Relaxed structures from a DFT study of an O vacancy near the interface of nitrided SiO2 on the polar faces of 4H-SiC

They can include metastable forms and reference structures, such as a clean host or a free molecule. Learned potentials proposed many of the starting structures, and made any amorphous part.

A periodic cell (C83H3N13O61Si122), relaxed in r2SCAN:
282
Lattice="11.0972 0 0 -0.4268 11.089 0 -0.4669 -0.38 26.8402" pbc="T T T"
C 7.989 0.712 0.555
C 2.033 2.073 0.721
C 3.29 7.296 0.697
C 0.212 7.957 0.69
C 10.136 2.949 0.805
C 6.343 6.522 0.758
N 5.01 1.385 0.929
C 1.22 5.067 0.868
N 8.379 8.794 0.89
N 5.411 9.573 0.87
N 2.455 10.257 0.945
N 10.548 10.979 0.9
N 7.1 3.614 0.977
N 4.199 4.292 0.975
N 9.254 5.83 1.009
Si 9.735 1.143 1.315
Si 5.032 7.86 1.284
Si 1.998 8.558 1.335
Si 10.051 9.297 1.3
Si 7.108 10.014 1.259
Si 1.583 0.333 1.363
Si 6.685 1.91 1.361
Si 3.764 2.596 1.37
Si 0.77 3.342 1.434
Si 8.781 4.143 1.438
Si 5.847 4.783 1.441
Si 2.95 5.522 1.43
Si 8.053 7.083 1.405
Si 4.144 10.764 1.367
Si -0.154 6.257 1.469
C 9.689 1.138 3.218
C 6.715 1.861 3.249
C 4.999 7.777 3.2
C 1.998 8.502 3.232
C 10.131 9.244 3.213
C 7.135 10.033 3.189
C 1.584 0.383 3.252
C 3.719 2.596 3.264
C 0.751 3.339 3.298
C 8.837 4.093 3.304
C 5.861 4.832 3.306
C 2.888 5.568 3.297
C -0.114 6.292 3.32
C 7.985 7.061 3.28
C 4.148 10.737 3.253
Si 8.843 10.491 3.85
Si 6.282 0.144 3.883
Si 3.293 0.873 3.895
Si 0.306 1.609 3.889
Si 8.413 2.357 3.894
Si 5.432 3.093 3.904
Si 2.46 3.833 3.917
Si 10.553 4.566 3.927
Si 7.562 5.333 3.925
Si 4.589 6.067 3.908
Si 1.597 6.79 3.91
Si 9.695 7.543 3.908
Si 6.705 8.301 3.863
Si 3.716 9.01 3.866
Si 0.727 9.743 3.876
C 6.283 0.138 5.784
C 3.296 0.873 5.789
C 0.307 1.608 5.78
C 8.419 2.352 5.787
C 5.439 3.094 5.792
C 2.454 3.835 5.8
C 10.555 4.57 5.805
C 7.564 5.326 5.805
C 4.587 6.064 5.795
C 1.594 6.792 5.8
C 9.695 7.538 5.794
C 6.702 8.284 5.771
C 3.718 9.005 5.774
C 0.733 9.737 5.774
C 8.843 10.481 5.756
Si 1.588 0.37 6.4
Si 9.696 1.11 6.397
Si 6.714 1.86 6.418
Si 3.734 2.6 6.413
Si 0.742 3.335 6.411
Si 8.84 4.085 6.41
Si 5.859 4.824 6.422
Si 2.882 5.564 6.416
Si -0.121 6.305 6.413
Si 7.986 7.051 6.42
Si 5.002 7.785 6.418
Si 2.014 8.514 6.422
Si 10.124 9.259 6.413
Si 7.136 9.999 6.408
Si 4.148 10.729 6.413
C 1.591 0.363 8.281
C 9.697 1.103 8.277
C 6.714 1.86 8.308
C 3.739 2.6 8.29
C 0.743 3.335 8.291
C 8.835 4.087 8.282
C 5.856 4.819 8.31
C 2.885 5.561 8.294
C -0.125 6.308 8.289
C 7.989 7.044 8.313
C 5.001 7.777 8.31
C 2.013 8.51 8.32
C 10.126 9.259 8.308
C 7.135 9.993 8.303
C 4.148 10.725 8.311
Si -0.11 -0.107 8.939
Si 7.994 0.627 8.939
Si 5.005 1.364 8.94
Si 2.041 2.077 8.89
Si 10.1 2.835 8.872
Si 7.139 3.591 8.938
Si 4.152 4.324 8.946
Si 1.171 5.093 8.892
Si 9.276 5.803 8.935
Si 6.28 6.545 8.944
Si 8.42 8.771 8.944
Si 5.429 9.494 8.948
Si 3.296 7.278 8.955
Si 0.3 8.021 8.954
Si 2.438 10.235 8.954
C 10.093 2.83 10.723
C -0.103 -0.102 10.846
C 7.996 0.629 10.838
C 5.001 1.363 10.835
C 2.051 2.063 10.752
C 7.147 3.593 10.832
C 1.172 5.101 10.753
C 9.28 5.798 10.837
C 6.284 6.54 10.84
C 8.423 8.775 10.84
C 4.155 4.322 10.851
C 3.29 7.266 10.86
C 0.29 8.016 10.865
C 5.425 9.481 10.85
C 2.432 10.227 10.865
Si 0.739 3.33 11.159
Si 6.707 1.869 11.447
Si 8.874 4.061 11.444
Si 7.998 7.042 11.443
Si 1.596 0.389 11.508
Si 9.717 1.138 11.45
Si 3.711 2.595 11.464
Si 5.871 4.816 11.478
Si 2.855 5.534 11.485
Si -0.112 6.273 11.493
Si 4.996 7.746 11.493
Si 1.998 8.494 11.489
Si 10.126 9.276 11.488
Si 7.131 9.995 11.468
Si 4.149 10.723 11.464
C 0.74 3.321 12.884
C 6.691 1.879 13.316
C 8.004 7.048 13.308
C 9.732 1.162 13.353
C 3.693 2.603 13.374
C 8.909 4.048 13.365
C 5.906 4.822 13.391
C 2.838 5.493 13.415
C -0.116 6.25 13.445
C 4.981 7.714 13.413
C 1.989 8.483 13.371
C 10.12 9.303 13.4
C 7.122 10.004 13.36
C 4.146 10.708 13.354
C 1.595 0.406 13.501
Si 0.365 1.834 13.913
Si 8.413 2.356 13.933
Si 2.22 3.732 13.895
Si -0.364 4.381 13.911
Si 7.658 5.32 13.925
Si 3.706 8.978 13.932
Si 6.262 0.156 13.953
Si 3.336 0.879 14.005
Si 5.425 3.12 13.995
Si 9.681 7.573 13.969
Si 6.707 8.255 13.98
Si 8.817 10.544 13.983
Si 4.558 5.955 14.053
Si 1.589 6.726 14.067
Si 0.727 9.727 14.082
C 0.744 3.302 15.206
O 7.905 5.435 15.549
H 6.709 8.242 15.461
O 3.63 0.955 15.631
O 8.385 2.198 15.574
O 3.549 8.932 15.568
O 8.558 10.74 15.622
N 6.296 0.408 15.697
O 4.557 5.675 15.695
N 9.48 7.765 15.678
N 5.366 3.096 15.761
N 1.698 6.772 15.832
N 0.775 9.387 15.819
Si 7.917 0.762 16.201
Si 5.044 1.456 16.296
H 0.732 3.293 16.295
Si 2.18 8.417 16.261
Si 8.941 6.309 16.43
Si 4.991 4.488 16.738
O 10.331 5.473 16.715
Si -0.445 8.517 16.742
Si 0.528 6.445 17.119
O 6.086 5.164 17.741
O 7.887 0.894 17.779
O 3.88 3.923 17.826
O 8.183 6.766 17.759
O 2.49 8.407 17.829
O 4.853 1.501 17.909
O 10.084 9.298 18.043
Si 6.835 6.352 18.537
O 1.066 5.868 18.571
Si 3.928 2.571 18.733
O 5.91 7.675 18.704
O 0.182 0.573 18.861
O 2.423 2 18.915
Si 7.605 0.308 19.247
Si 10.021 10.319 19.278
O 5.926 10.356 19.291
Si 2.409 8.89 19.355
O 2.041 10.458 19.363
Si 1.646 0.754 19.553
O 8.487 10.554 19.619
Si 5.477 8.849 19.738
O 7.39 5.829 19.957
Si 0.609 6.46 20.031
O 3.883 8.76 19.991
O 10.077 6.264 20.116
O 1.299 7.947 20.082
O 7.507 1.626 20.171
O 4.551 2.749 20.208
Si 8.766 5.512 20.748
O -0.436 9.83 20.706
O 8.911 3.882 20.815
O 6.189 8.511 21.141
O 1.388 0.908 21.16
Si 7.923 2.689 21.323
O 1.163 5.73 21.371
Si 5.106 2.6 21.715
O 6.529 3.375 21.812
Si 0.205 10.743 21.894
O 7.671 10.436 22.146
O 5.444 1.071 22.158
O 8.568 6.073 22.239
O 8.631 1.873 22.538
Si 6.644 9.239 22.493
O 3.994 3.122 22.749
O 1.279 9.966 22.822
O 10.553 0.153 22.86
Si 8.978 0.367 23.034
Si 1.285 5.814 22.981
O 5.383 9.849 23.295
O 2.341 6.946 23.442
O 7.37 8.158 23.402
O 1.836 4.392 23.487
Si 7.729 6.601 23.491
Si 5.303 0.264 23.556
O 6.387 5.712 23.666
O -0.101 6.143 23.733
O 3.746 0.237 23.899
Si 3.176 3.681 24.015
Si 2.056 10.382 24.187
O 8.593 0.017 24.583
O 4.589 7.334 24.691
O 6.135 0.926 24.797
O 4.18 4.704 24.765
Si 5.287 5.874 24.828
O 8.63 6.54 24.814
Si 2.991 7.535 24.793
O 2.577 9.07 24.945
O 2.632 2.565 25.053
Si 10.124 6.063 25.096
O 1.524 0.15 25.154
O -0.053 2.169 25.215
O 8.276 2.383 25.359
Si 7.595 0.889 25.532
O 9.99 4.481 25.463
Si 1.427 1.676 25.689
Si 9.74 2.925 25.83
O 2.529 6.708 26.119
O -0.288 7.158 26.118
O 6.121 5.865 26.206
H 0.797 4.692 26.618

A periodic cell (C83H3N13O61Si122, charge +2), relaxed in r2SCAN:
282
Lattice="11.0972 0 0 -0.4268 11.089 0 -0.4669 -0.38 26.8402" pbc="T T T"
C 7.992 0.709 0.562
C 2.036 2.067 0.725
C 3.298 7.296 0.695
C 0.217 7.955 0.69
C 10.138 2.946 0.804
C 6.349 6.523 0.758
N 5.014 1.384 0.933
C 1.223 5.065 0.868
N 8.383 8.793 0.893
N 5.414 9.573 0.871
N 2.459 10.257 0.944
N 10.552 10.979 0.903
N 7.104 3.614 0.976
N 4.203 4.291 0.977
N 9.259 5.832 1.01
Si 9.739 1.142 1.316
Si 5.037 7.86 1.284
Si 2.004 8.557 1.331
Si 10.055 9.296 1.296
Si 7.112 10.013 1.26
Si 1.586 0.331 1.365
Si 6.687 1.91 1.361
Si 3.768 2.596 1.368
Si 0.773 3.34 1.431
Si 8.786 4.143 1.435
Si 5.851 4.783 1.437
Si 2.954 5.521 1.427
Si 8.058 7.083 1.406
Si 4.148 10.765 1.365
Si -0.149 6.257 1.469
C 9.693 1.14 3.222
C 5.003 7.779 3.204
C 2.003 8.503 3.232
C 10.135 9.245 3.215
C 7.138 10.035 3.193
C 1.588 0.385 3.257
C 6.718 1.864 3.253
C 3.723 2.599 3.268
C 0.755 3.341 3.3
C 8.84 4.095 3.305
C 5.865 4.835 3.308
C 2.892 5.57 3.299
C -0.11 6.294 3.323
C 7.989 7.063 3.284
C 4.152 10.74 3.256
Si 8.847 10.493 3.846
Si 6.286 0.147 3.88
Si 3.298 0.876 3.893
Si 0.31 1.611 3.886
Si 8.416 2.36 3.891
Si 5.436 3.097 3.902
Si 2.463 3.836 3.915
Si 10.556 4.567 3.923
Si 7.566 5.335 3.922
Si 4.593 6.07 3.906
Si 1.601 6.793 3.906
Si 9.699 7.544 3.904
Si 6.708 8.304 3.861
Si 3.72 9.012 3.863
Si 0.732 9.744 3.872
C 6.286 0.145 5.788
C 3.303 0.88 5.794
C 0.311 1.613 5.784
C 8.421 2.357 5.791
C 5.443 3.101 5.798
C 2.458 3.841 5.806
C 10.557 4.574 5.808
C 7.567 5.329 5.81
C 4.591 6.07 5.801
C 1.598 6.796 5.803
C 9.697 7.542 5.797
C 6.705 8.289 5.777
C 3.723 9.011 5.779
C 0.738 9.742 5.777
C 8.846 10.486 5.759
Si 1.594 0.377 6.391
Si 9.699 1.117 6.388
Si 6.717 1.866 6.415
Si 3.739 2.607 6.41
Si 0.745 3.341 6.404
Si 8.842 4.089 6.405
Si 5.862 4.831 6.421
Si 2.886 5.57 6.413
Si -0.119 6.308 6.403
Si 7.987 7.054 6.413
Si 5.005 7.791 6.415
Si 2.02 8.52 6.413
Si 10.127 9.264 6.401
Si 7.138 10.006 6.4
Si 4.154 10.736 6.41
C 1.599 0.375 8.282
C 9.7 1.113 8.279
C 6.717 1.869 8.319
C 3.746 2.612 8.301
C 0.746 3.344 8.297
C 8.836 4.093 8.289
C 5.858 4.829 8.324
C 2.889 5.571 8.304
C -0.124 6.312 8.29
C 7.987 7.049 8.318
C 5.004 7.786 8.321
C 2.02 8.519 8.323
C 10.129 9.266 8.305
C 7.136 10.002 8.307
C 4.154 10.734 8.321
Si -0.103 -0.097 8.914
Si 7.997 0.635 8.93
Si 5.009 1.374 8.943
Si 2.047 2.091 8.881
Si 10.105 2.846 8.866
Si 7.14 3.599 8.939
Si 4.155 4.336 8.95
Si 1.174 5.102 8.885
Si 9.274 5.809 8.925
Si 6.278 6.554 8.948
Si 0.306 8.026 8.929
Si 8.418 8.776 8.924
Si 5.433 9.502 8.949
Si 2.445 10.244 8.944
Si 3.301 7.288 8.953
C 10.1 2.843 10.732
C -0.091 -0.091 10.828
C 8.002 0.638 10.846
C 2.059 2.088 10.753
C 1.175 5.115 10.76
C 9.274 5.803 10.842
C 0.296 8.02 10.847
C 8.419 8.78 10.828
C 5.005 1.373 10.857
C 7.144 3.602 10.852
C 4.155 4.341 10.877
C 6.275 6.554 10.863
C 3.292 7.283 10.878
C 5.431 9.491 10.874
C 2.441 10.241 10.87
Si 0.746 3.346 11.158
Si 9.729 1.145 11.415
Si 8.87 4.065 11.443
Si 7.992 7.05 11.431
Si 10.129 9.278 11.412
Si 1.61 0.416 11.47
Si 6.712 1.877 11.453
Si 3.718 2.613 11.47
Si 5.872 4.83 11.494
Si 2.853 5.556 11.49
Si -0.117 6.283 11.46
Si 4.99 7.763 11.518
Si 1.998 8.51 11.467
Si 7.14 10.004 11.454
Si 4.155 10.731 11.473
C 0.752 3.348 12.893
C 9.76 1.161 13.344
C 6.705 1.879 13.343
C 7.999 7.058 13.307
C 10.129 9.294 13.319
C 3.706 2.632 13.399
C 8.908 4.039 13.393
C 5.912 4.838 13.43
C -0.133 6.26 13.436
C 1.968 8.514 13.372
C 7.149 10.012 13.388
C 4.159 10.713 13.381
C 1.619 0.451 13.467
C 2.822 5.533 13.46
C 4.962 7.74 13.485
Si 0.387 1.856 13.899
Si 8.432 2.33 13.935
Si 2.232 3.761 13.907
Si -0.373 4.394 13.896
Si 7.671 5.333 13.945
Si 9.681 7.573 13.917
Si 8.87 10.529 13.854
Si 6.283 0.155 13.961
Si 3.364 0.902 14.012
Si 5.444 3.128 14.017
Si 1.548 6.777 14.03
Si 6.709 8.257 13.999
Si 3.669 9.006 13.992
Si 0.714 9.798 13.964
Si 4.555 5.964 14.095
C 0.749 3.355 15.225
H 6.751 8.257 15.484
O 3.697 0.949 15.637
O 8.521 2.028 15.576
O 7.997 5.493 15.562
O 3.332 9.021 15.624
N 6.379 0.343 15.727
O 4.511 5.63 15.734
N 9.51 7.835 15.655
N 0.564 9.598 15.722
O 8.863 10.539 15.692
N 5.438 3.069 15.786
N 1.505 6.925 15.862
Si 7.987 0.664 16.247
Si 5.106 1.431 16.323
H 0.727 3.288 16.319
Si 1.906 8.615 16.277
Si 10.056 9.315 16.321
Si 8.937 6.444 16.459
Si 5.022 4.454 16.762
O 10.314 5.592 16.845
Si 0.714 6.078 17.065
O 6.146 5.146 17.714
O 8.032 0.73 17.807
O 3.913 3.889 17.848
O 8.166 6.878 17.768
O 4.888 1.468 17.929
O 2.006 8.575 17.853
O 10.042 9.294 17.934
Si 6.851 6.338 18.546
O 1.154 5.889 18.578
O 5.905 7.631 18.711
O 0.207 0.506 18.795
Si 3.947 2.529 18.762
O 2.422 1.985 18.916
Si 7.635 0.221 19.301
O 5.935 10.305 19.275
Si 10.033 10.275 19.262
Si 2.307 8.919 19.399
Si 1.617 0.773 19.595
O 2.075 10.501 19.554
Si 5.435 8.808 19.718
O 8.51 10.45 19.669
O 3.834 8.68 19.786
O 7.438 5.783 19.93
O 7.54 1.583 20.14
O 10.111 6.185 20.077
Si 0.626 6.418 20.103
O 4.555 2.697 20.232
O 1.3 7.894 20.162
O -0.38 9.774 20.65
O 8.938 3.826 20.8
Si 8.791 5.452 20.752
O 1.227 0.96 21.163
O 6.03 8.492 21.169
Si 7.944 2.639 21.32
O 1.179 5.644 21.393
Si 5.126 2.564 21.743
O 6.554 3.336 21.788
Si 0.173 10.713 21.888
O 7.566 10.414 22.117
O 5.47 1.037 22.177
O 8.593 6.037 22.224
O 8.65 1.812 22.517
Si 6.563 9.205 22.508
O 10.479 -0.009 22.844
O 4.022 3.1 22.769
O 1.301 9.987 22.78
Si 8.919 0.292 23.027
Si 1.306 5.766 23.017
O 7.36 8.119 23.341
O 2.352 6.918 23.432
O 5.346 9.82 23.363
O 1.86 4.352 23.517
Si 7.741 6.572 23.479
Si 5.293 0.253 23.592
O 6.411 5.671 23.666
O -0.088 6.109 23.737
O 3.729 0.254 23.892
Si 3.207 3.65 24.047
Si 2.052 10.382 24.174
O 8.535 -0.039 24.572
O 4.604 7.311 24.656
O 6.117 0.931 24.823
O 4.207 4.678 24.785
Si 5.308 5.856 24.828
O 8.649 6.556 24.793
Si 3.009 7.525 24.779
O 2.584 9.06 24.904
O 1.508 0.134 25.139
O 2.659 2.532 25.076
Si 10.129 6.052 25.103
O -0.039 2.169 25.209
O 8.295 2.346 25.343
Si 7.587 0.871 25.542
O 9.972 4.472 25.461
Si 1.431 1.659 25.694
Si 9.746 2.911 25.826
O 2.549 6.711 26.113
O -0.28 7.147 26.119
O 6.139 5.879 26.206
H 0.8 4.689 26.618

A periodic cell (C83H3N13O61Si122, charge +1, net moment 1 μB), relaxed in r2SCAN:
282
Lattice="11.0972 0 0 -0.4268 11.089 0 -0.4669 -0.38 26.8402" pbc="T T T"
C 7.981 0.709 0.556
C 2.024 2.071 0.717
C 3.284 7.298 0.693
C 0.204 7.957 0.686
C 10.125 2.948 0.798
C 6.337 6.524 0.757
N 5.001 1.385 0.928
C 1.21 5.067 0.863
N 8.37 8.794 0.889
N 5.402 9.574 0.868
N 2.447 10.258 0.941
N 10.539 10.98 0.898
N 7.091 3.615 0.972
N 4.19 4.292 0.974
N 9.245 5.833 1.008
Si 9.726 1.144 1.311
Si 5.024 7.861 1.281
Si 1.99 8.559 1.33
Si 10.042 9.297 1.294
Si 7.099 10.014 1.257
Si 1.574 0.333 1.358
Si 6.675 1.911 1.355
Si 3.755 2.597 1.364
Si 0.76 3.342 1.426
Si 8.773 4.144 1.431
Si 5.838 4.785 1.435
Si 2.941 5.523 1.423
Si 8.045 7.084 1.404
Si 4.135 10.766 1.362
Si -0.163 6.258 1.465
C 9.681 1.141 3.216
C 6.706 1.864 3.247
C 4.99 7.779 3.2
C 1.99 8.504 3.229
C 10.122 9.246 3.21
C 7.125 10.035 3.188
C 1.575 0.386 3.25
C 3.71 2.599 3.262
C 0.742 3.341 3.294
C 8.827 4.095 3.3
C 5.852 4.835 3.304
C 2.879 5.571 3.294
C -0.123 6.294 3.317
C 7.976 7.063 3.28
C 4.139 10.74 3.251
Si 8.834 10.493 3.843
Si 6.273 0.147 3.877
Si 3.285 0.876 3.889
Si 0.297 1.611 3.882
Si 8.403 2.36 3.888
Si 5.423 3.097 3.899
Si 2.451 3.836 3.912
Si 10.543 4.567 3.92
Si 7.553 5.334 3.92
Si 4.58 6.069 3.904
Si 1.588 6.793 3.905
Si 9.686 7.544 3.902
Si 6.695 8.303 3.859
Si 3.707 9.012 3.861
Si 0.719 9.745 3.869
C 6.274 0.144 5.782
C 3.29 0.879 5.788
C 0.298 1.612 5.777
C 8.408 2.356 5.784
C 5.43 3.1 5.792
C 2.445 3.84 5.799
C 10.544 4.573 5.801
C 7.553 5.328 5.804
C 4.578 6.069 5.796
C 1.585 6.795 5.798
C 9.684 7.54 5.792
C 6.691 8.287 5.772
C 3.71 9.009 5.774
C 0.725 9.741 5.771
C 8.833 10.485 5.753
Si 1.581 0.376 6.389
Si 9.686 1.115 6.386
Si 6.704 1.865 6.413
Si 3.727 2.606 6.408
Si 0.732 3.34 6.402
Si 8.829 4.088 6.403
Si 5.849 4.829 6.421
Si 2.874 5.568 6.413
Si -0.132 6.307 6.403
Si 7.974 7.053 6.412
Si 4.992 7.79 6.415
Si 2.007 8.518 6.413
Si 10.114 9.262 6.399
Si 7.124 10.004 6.399
Si 4.141 10.735 6.408
C 1.586 0.372 8.273
C 9.686 1.11 8.271
C 6.704 1.867 8.311
C 3.734 2.61 8.294
C 0.733 3.343 8.289
C 8.823 4.091 8.283
C 5.845 4.827 8.319
C 2.877 5.568 8.299
C -0.137 6.31 8.284
C 7.974 7.046 8.313
C 4.99 7.783 8.316
C 2.007 8.516 8.317
C 10.116 9.262 8.298
C 7.122 9.999 8.3
C 4.142 10.732 8.313
Si -0.116 -0.101 8.911
Si 7.983 0.632 8.926
Si 4.995 1.371 8.94
Si 2.035 2.088 8.878
Si 10.091 2.843 8.862
Si 7.127 3.597 8.938
Si 1.162 5.101 8.885
Si 9.263 5.807 8.927
Si 6.265 6.552 8.95
Si 0.293 8.022 8.931
Si 8.405 8.773 8.923
Si 5.419 9.498 8.948
Si 2.432 10.241 8.941
Si 4.142 4.334 8.952
Si 3.287 7.284 8.956
C 2.048 2.083 10.742
C 10.086 2.839 10.72
C -0.104 -0.096 10.817
C 7.986 0.633 10.834
C 4.992 1.37 10.848
C 7.132 3.599 10.845
C 1.164 5.113 10.752
C 9.263 5.8 10.838
C 0.283 8.015 10.841
C 8.405 8.776 10.82
C 4.143 4.339 10.874
C 6.262 6.551 10.86
C 3.277 7.278 10.876
C 5.416 9.487 10.867
C 2.429 10.237 10.857
Si 0.734 3.343 11.149
Si 9.714 1.138 11.408
Si 6.698 1.874 11.449
Si 8.859 4.061 11.443
Si 7.98 7.046 11.434
Si 10.116 9.272 11.412
Si 1.599 0.41 11.466
Si 3.705 2.61 11.469
Si 5.862 4.828 11.499
Si 2.837 5.551 11.504
Si -0.126 6.277 11.475
Si 4.974 7.76 11.524
Si 1.983 8.507 11.472
Si 7.125 9.999 11.45
Si 4.14 10.728 11.471
C 0.738 3.341 12.877
C 9.74 1.149 13.322
C 6.691 1.875 13.334
C 7.988 7.055 13.303
C 10.113 9.289 13.307
C 1.608 0.442 13.442
C 3.694 2.626 13.39
C 8.898 4.032 13.381
C 5.906 4.837 13.43
C -0.136 6.252 13.438
C 1.953 8.515 13.36
C 7.131 10.006 13.376
C 4.146 10.711 13.373
C 2.807 5.524 13.463
C 4.944 7.739 13.485
Si 8.852 10.521 13.846
Si 0.37 1.837 13.875
Si 8.422 2.325 13.922
Si 2.21 3.746 13.907
Si -0.381 4.378 13.901
Si 9.674 7.566 13.924
Si 6.268 0.151 13.955
Si 3.35 0.898 14.005
Si 5.432 3.127 14.013
Si 7.674 5.332 13.958
Si 6.695 8.25 13.998
Si 3.642 9.008 14.001
Si 0.697 9.794 13.962
Si 4.539 5.96 14.096
Si 1.544 6.787 14.08
C 0.717 3.267 15.198
H 6.738 8.259 15.481
O 3.689 0.958 15.629
O 8.508 2.027 15.559
O 8.033 5.492 15.559
N 9.494 7.835 15.646
O 3.294 9.062 15.62
N 6.369 0.343 15.719
O 4.524 5.635 15.733
N 0.533 9.63 15.711
O 8.83 10.541 15.671
N 5.434 3.071 15.781
N 1.505 6.971 15.851
Si 7.983 0.658 16.229
Si 5.099 1.433 16.317
H 0.702 3.199 16.285
Si 1.865 8.609 16.283
Si 10.046 9.303 16.313
Si 9.039 6.398 16.468
Si 5.038 4.464 16.762
O 10.389 5.567 16.792
Si 0.928 5.737 16.986
O 6.17 5.159 17.701
O 8.034 0.745 17.79
O 8.245 6.827 17.773
O 4.893 1.466 17.925
O 3.952 3.897 17.865
O 1.967 8.724 17.856
O 9.979 9.327 17.923
Si 6.908 6.338 18.526
O 1.149 5.982 18.594
O 5.997 7.662 18.68
O 0.296 0.481 18.771
Si 3.977 2.54 18.771
O 2.457 2.003 18.963
Si 10.06 10.297 19.244
Si 7.658 0.268 19.296
O 5.986 10.32 19.286
Si 2.335 8.95 19.4
Si 1.664 0.776 19.626
O 3.879 8.669 19.698
Si 5.474 8.814 19.684
O 2.158 10.532 19.673
O 8.566 10.574 19.706
O 7.444 5.786 19.935
O 7.528 1.637 20.125
O 10.113 6.251 20.114
Si 0.643 6.473 20.067
O 4.606 2.716 20.235
O 1.353 7.941 20.207
O -0.369 9.771 20.633
O 8.959 3.855 20.816
Si 8.811 5.486 20.752
O 1.193 0.975 21.178
O 6.018 8.489 21.158
Si 7.963 2.667 21.317
O 1.171 5.684 21.381
Si 5.148 2.581 21.75
O 6.577 3.347 21.828
Si 0.164 10.704 21.876
O 7.537 10.422 22.112
O 5.473 1.049 22.183
O 8.578 6.048 22.234
O 8.672 1.809 22.496
Si 6.541 9.207 22.495
O 10.464 -0.052 22.842
O 4.031 3.113 22.77
O 1.294 9.99 22.781
Si 8.913 0.287 23.01
Si 1.295 5.787 22.991
O 7.337 8.132 23.346
O 2.342 6.933 23.437
O 5.321 9.821 23.353
O 1.856 4.371 23.496
Si 7.726 6.585 23.477
Si 5.282 0.256 23.586
O 6.393 5.687 23.669
O -0.093 6.117 23.737
O 3.718 0.267 23.891
Si 3.195 3.666 24.032
Si 2.042 10.39 24.169
O 8.527 -0.031 24.561
O 4.59 7.324 24.677
O 6.105 0.924 24.826
O 4.189 4.692 24.787
Si 5.292 5.867 24.83
O 8.635 6.568 24.794
Si 2.993 7.537 24.781
O 2.575 9.074 24.912
O 1.499 0.144 25.137
O 2.641 2.55 25.064
Si 10.117 6.06 25.093
O -0.053 2.176 25.204
O 8.28 2.351 25.338
Si 7.577 0.872 25.532
O 9.955 4.479 25.458
Si 1.42 1.67 25.684
Si 9.731 2.918 25.819
O 2.527 6.721 26.113
O -0.293 7.151 26.117
O 6.128 5.877 26.206
H 0.786 4.693 26.612
